Relaxed structures: C2/m Sc2Si2O7(010) on Fm-3m PbTe(100)

3 cells of Sc2Si2O7(010) on 4 of PbTe(100), with [001] along [011]; the film is strained by −1.2% and −3.9% in the plane and +3.1% along its normal. The learned potential PET-MAD placed the film on the substrate, for up to three pairs of terminations. DFT then relaxed up to 6 Å on each side of the interface, with the rest of the substrate held and the rest of the film rigid, and the same atoms of each slab alone.

The interface (105 O, 28 Pb, 30 Sc, 30 Si and 28 Te atoms), relaxed in r2SCAN+rVV10:
221
Lattice="4.6017 0 0 0 18.4067 0 0 0 56" pbc="T T F"
Te 2.296 2.303 6.746
Te 2.296 6.905 6.746
Te 2.296 11.506 6.746
Te 2.296 16.108 6.746
Pb 4.596 0.011 6.896
Pb 4.596 4.613 6.896
Pb 4.596 9.214 6.896
Pb 4.596 13.816 6.896
Pb 2.304 2.302 9.868
Pb 2.304 6.903 9.868
Pb 2.304 11.505 9.868
Pb 2.304 16.107 9.868
Te 0 4.597 9.967
Te 0 9.199 9.967
Te 0 13.801 9.967
Te 0 18.402 9.967
Pb 0 0 13.261
Te 2.301 2.301 13.261
Pb 0 4.602 13.261
Te 2.301 6.902 13.261
Pb 0 9.203 13.261
Te 2.301 11.504 13.261
Pb 0 13.805 13.261
Te 2.301 16.106 13.261
Te 0 0 16.514
Pb 2.301 2.301 16.514
Te 0 4.602 16.514
Pb 2.301 6.902 16.514
Te 0 9.203 16.514
Pb 2.301 11.504 16.514
Te 0 13.805 16.514
Pb 2.301 16.106 16.514
Pb 0 0 19.768
Te 2.301 2.301 19.768
Pb 0 4.602 19.768
Te 2.301 6.902 19.768
Pb 0 9.203 19.768
Te 2.301 11.504 19.768
Pb 0 13.805 19.768
Te 2.301 16.106 19.768
Pb 2.289 6.731 22.946
Pb 2.317 16.261 22.946
Te 0 9.182 22.993
Pb 2.304 11.494 22.963
Te 0.007 13.807 22.993
Te 0.007 0.001 23.096
Te 0 4.584 23.095
Pb 2.304 2.292 23.365
Pb 4.539 9.393 25.971
Pb 0.07 13.581 25.969
Te 2.305 11.488 26.079
Te 2.366 7.083 26.2
Te 2.245 15.89 26.202
Te 2.305 2.288 26.484
Pb 0.248 5.15 27.096
Pb 4.366 17.814 27.103
Sc 0.002 2.28 28.739
Sc 1.633 8.368 28.825
Sc 2.976 14.593 28.824
O 0.195 6.831 28.891
O 2.964 9.837 28.87
O 1.645 13.126 28.871
O 4.414 16.131 28.891
O 3.439 0.593 29.038
O 1.166 3.966 29.04
O 0.003 11.481 30.123
O 3.116 5.29 30.16
Si 3.802 10.104 30.22
Si 0.806 12.857 30.22
O 1.492 17.672 30.158
Si 2.401 0.579 30.278
O 1.174 1.672 30.282
O 3.432 2.884 30.283
Si 2.205 3.977 30.279
Si 3.935 6.657 30.257
O 0.448 9.046 30.334
O 4.161 13.917 30.334
Si 0.674 16.305 30.258
O 2.684 7.698 30.375
O 1.926 15.264 30.376
O 0.205 6.722 31.63
O 2.922 10.073 31.609
O 1.686 12.888 31.609
O 4.404 16.239 31.63
O 3.197 0.644 31.701
O 1.41 3.909 31.703
Sc 0.003 2.277 31.94
Sc 1.555 8.413 31.965
Sc 3.054 14.548 31.965
Sc 0.773 5.335 33.035
Sc 2.304 11.48 33.002
Sc 3.835 17.626 33.035
O 0.601 0.855 33.307
O 4.006 3.699 33.307
O 2.137 6.979 33.314
O 0.946 9.842 33.312
O 3.661 13.118 33.312
O 2.471 15.982 33.314
Si 1.495 0.896 34.67
O 2.3 2.279 34.672
Si 3.112 3.657 34.67
O 1.905 4.735 34.669
O 4.239 5.957 34.669
Si 3.029 7.032 34.67
O 3.833 8.415 34.672
Si 0.044 9.792 34.67
O 3.439 10.87 34.669
O 1.171 12.092 34.669
Si 4.563 13.168 34.67
O 0.766 14.55 34.672
Si 1.578 15.928 34.67
O 0.371 17.006 34.669
O 2.705 18.228 34.669
O 0.606 0.848 36.034
O 4.004 3.703 36.033
O 2.14 6.984 36.034
O 0.936 9.839 36.033
O 3.674 13.119 36.034
O 2.47 15.974 36.033
Sc 0.771 5.344 36.314
Sc 2.305 11.48 36.314
Sc 3.839 17.615 36.314
Sc 0.005 2.276 37.403
Sc 1.539 8.412 37.403
Sc 3.073 14.547 37.403
O 3.236 0.634 37.685
O 1.373 3.919 37.684
O 0.168 6.77 37.685
O 2.907 10.054 37.684
O 1.702 12.906 37.685
O 4.441 16.19 37.684
Si 2.345 0.589 39.049
O 1.138 1.667 39.048
O 3.472 2.889 39.048
Si 2.262 3.964 39.049
Si 3.878 6.725 39.049
O 2.672 7.803 39.048
O 0.404 9.025 39.048
Si 3.796 10.1 39.049
Si 0.811 12.86 39.049
O 4.206 13.938 39.048
O 1.938 15.16 39.048
Si 0.728 16.235 39.049
O 3.066 5.347 39.051
O 4.6 11.482 39.051
O 1.532 17.618 39.051
O 3.237 0.635 40.412
O 1.373 3.916 40.413
O 0.169 6.771 40.412
O 2.907 10.051 40.413
O 1.703 12.906 40.412
O 4.441 16.187 40.413
Sc 0.004 2.276 40.693
Sc 1.538 8.412 40.693
Sc 3.072 14.548 40.693
Sc 0.772 5.344 41.782
Sc 2.306 11.48 41.782
Sc 3.84 17.615 41.782
O 0.607 0.851 42.062
O 4.003 3.702 42.064
O 2.14 6.986 42.062
O 0.935 9.838 42.064
O 3.674 13.122 42.062
O 2.469 15.973 42.064
Si 1.495 0.896 43.428
O 2.3 2.279 43.429
Si 3.112 3.657 43.427
O 1.905 4.735 43.426
O 4.239 5.957 43.427
Si 3.029 7.032 43.428
O 3.833 8.415 43.429
Si 0.044 9.792 43.427
O 3.439 10.87 43.426
O 1.171 12.092 43.427
Si 4.563 13.168 43.428
O 0.766 14.55 43.429
Si 1.578 15.928 43.427
O 0.371 17.006 43.426
O 2.705 18.228 43.427
O 0.594 0.842 44.779
O 4.014 3.71 44.779
O 2.128 6.978 44.779
O 0.946 9.846 44.779
O 3.662 13.113 44.779
O 2.48 15.981 44.779
Sc 0.77 5.344 45.092
Sc 2.304 11.48 45.092
Sc 3.838 17.615 45.092
Sc 0.005 2.276 46.113
Sc 1.539 8.412 46.113
Sc 3.073 14.547 46.113
O 3.25 0.579 46.511
O 1.358 3.974 46.51
O 0.182 6.715 46.511
O 2.892 10.11 46.51
O 1.716 12.851 46.511
O 4.426 16.245 46.51
O 1.12 1.592 47.702
O 3.489 2.963 47.703
O 2.654 7.727 47.702
O 0.421 9.099 47.703
O 4.188 13.863 47.702
O 1.955 15.235 47.703
Si 2.383 0.556 47.904
Si 2.225 3.998 47.904
Si 3.917 6.691 47.904
Si 3.759 10.133 47.904
Si 0.849 12.827 47.904
Si 0.691 16.269 47.904
O 3.07 5.345 48.055
O 0.003 11.48 48.055
O 1.536 17.616 48.055
Sc 0.003 2.276 49.179
Sc 1.537 8.412 49.179
Sc 3.071 14.547 49.179
O 3.205 0.846 49.257
O 1.401 3.706 49.256
O 0.138 6.982 49.257
O 2.935 9.842 49.256
O 1.671 13.117 49.257
O 4.469 15.977 49.256

The strained slab of C2/m Sc2Si2O7(010) alone (105 O, 30 Sc and 30 Si atoms), relaxed in r2SCAN+rVV10:
165
Lattice="4.6017 0 0 0 18.4067 0 0 0 33.6" pbc="T T F"
O 3.208 0.845 6.591
O 1.402 3.702 6.591
O 0.14 6.981 6.591
O 2.936 9.838 6.591
O 1.674 13.117 6.591
O 4.47 15.974 6.592
Sc 0.004 2.274 6.667
Sc 1.538 8.409 6.667
Sc 3.072 14.545 6.667
O 3.071 5.342 7.784
O 0.004 11.477 7.783
O 1.538 17.613 7.785
Si 2.382 0.553 7.944
Si 2.228 3.995 7.944
Si 3.916 6.689 7.944
Si 3.762 10.13 7.944
Si 0.848 12.824 7.944
Si 0.694 16.266 7.945
O 1.119 1.59 8.146
O 3.491 2.959 8.146
O 2.653 7.726 8.146
O 0.424 9.094 8.146
O 4.187 13.861 8.146
O 1.958 15.23 8.146
O 3.247 0.579 9.339
O 1.362 3.969 9.339
O 0.179 6.714 9.339
O 2.896 10.105 9.339
O 1.713 12.849 9.339
O 4.43 16.24 9.34
Sc 0.004 2.274 9.737
Sc 1.538 8.41 9.737
Sc 3.072 14.545 9.737
Sc 0.771 5.342 10.757
Sc 2.305 11.477 10.757
Sc 3.838 17.613 10.757
O 0.594 0.84 11.07
O 4.015 3.708 11.07
O 2.128 6.976 11.07
O 0.947 9.843 11.07
O 3.662 13.111 11.07
O 2.481 15.979 11.07
Si 1.496 0.894 12.422
O 2.3 2.276 12.424
Si 3.112 3.654 12.422
O 1.906 4.732 12.421
O 4.239 5.954 12.421
Si 3.03 7.029 12.422
O 3.834 8.412 12.424
Si 0.044 9.79 12.422
O 3.44 10.868 12.421
O 1.171 12.09 12.421
Si 4.564 13.165 12.422
O 0.766 14.548 12.424
Si 1.578 15.925 12.422
O 0.372 17.003 12.421
O 2.705 18.225 12.421
O 0.607 0.845 13.787
O 4.004 3.7 13.785
O 2.141 6.981 13.787
O 0.936 9.836 13.785
O 3.675 13.117 13.787
O 2.47 15.972 13.785
Sc 0.772 5.341 14.066
Sc 2.305 11.477 14.066
Sc 3.839 17.613 14.066
Sc 0.006 2.274 15.155
Sc 1.54 8.409 15.155
Sc 3.074 14.545 15.155
O 3.236 0.632 15.437
O 1.374 3.916 15.436
O 0.169 6.767 15.437
O 2.908 10.051 15.436
O 1.703 12.903 15.437
O 4.442 16.187 15.436
Si 2.345 0.586 16.801
O 1.139 1.664 16.8
O 3.472 2.886 16.8
Si 2.263 3.962 16.801
O 3.067 5.344 16.803
Si 3.879 6.722 16.801
O 2.673 7.8 16.8
O 0.405 9.022 16.8
Si 3.797 10.097 16.801
O 4.601 11.48 16.803
Si 0.811 12.857 16.801
O 4.207 13.935 16.8
O 1.938 15.158 16.8
Si 0.729 16.233 16.801
O 1.533 17.615 16.803
O 3.237 0.633 18.164
O 1.374 3.913 18.165
O 0.17 6.768 18.164
O 2.908 10.049 18.165
O 1.704 12.904 18.164
O 4.441 16.184 18.165
Sc 0.005 2.274 18.445
Sc 1.538 8.409 18.445
Sc 3.072 14.545 18.445
Sc 0.773 5.341 19.534
Sc 2.307 11.477 19.534
Sc 3.841 17.613 19.534
O 0.607 0.848 19.815
O 4.003 3.7 19.816
O 2.141 6.984 19.815
O 0.936 9.835 19.816
O 3.675 13.119 19.815
O 2.47 15.971 19.816
Si 1.496 0.894 21.18
O 2.3 2.276 21.182
Si 3.112 3.654 21.18
O 1.906 4.732 21.179
O 4.239 5.954 21.179
Si 3.03 7.029 21.18
O 3.834 8.412 21.182
Si 0.044 9.79 21.18
O 3.44 10.868 21.179
O 1.171 12.09 21.179
Si 4.564 13.165 21.18
O 0.766 14.548 21.182
Si 1.578 15.925 21.18
O 0.372 17.003 21.179
O 2.705 18.225 21.179
O 0.595 0.84 22.532
O 4.014 3.707 22.531
O 2.128 6.975 22.532
O 0.946 9.843 22.531
O 3.662 13.111 22.532
O 2.48 15.979 22.531
Sc 0.771 5.341 22.845
Sc 2.305 11.477 22.845
Sc 3.839 17.613 22.845
Sc 0.006 2.273 23.865
Sc 1.54 8.409 23.865
Sc 3.074 14.545 23.865
O 3.251 0.577 24.263
O 1.359 3.971 24.262
O 0.183 6.712 24.263
O 2.893 10.107 24.262
O 1.717 12.848 24.263
O 4.427 16.242 24.262
O 1.121 1.589 25.454
O 3.489 2.961 25.455
O 2.655 7.725 25.454
O 0.422 9.096 25.455
O 4.189 13.86 25.454
O 1.956 15.232 25.455
Si 2.383 0.553 25.656
Si 2.226 3.995 25.656
Si 3.917 6.689 25.656
Si 3.76 10.13 25.656
Si 0.849 12.824 25.656
Si 0.692 16.266 25.656
O 3.071 5.342 25.807
O 0.003 11.477 25.807
O 1.537 17.613 25.807
Sc 0.004 2.273 26.931
Sc 1.538 8.409 26.931
Sc 3.072 14.545 26.931
O 3.206 0.843 27.009
O 1.402 3.703 27.008
O 0.138 6.979 27.009
O 2.936 9.839 27.008
O 1.672 13.115 27.009
O 4.47 15.975 27.008
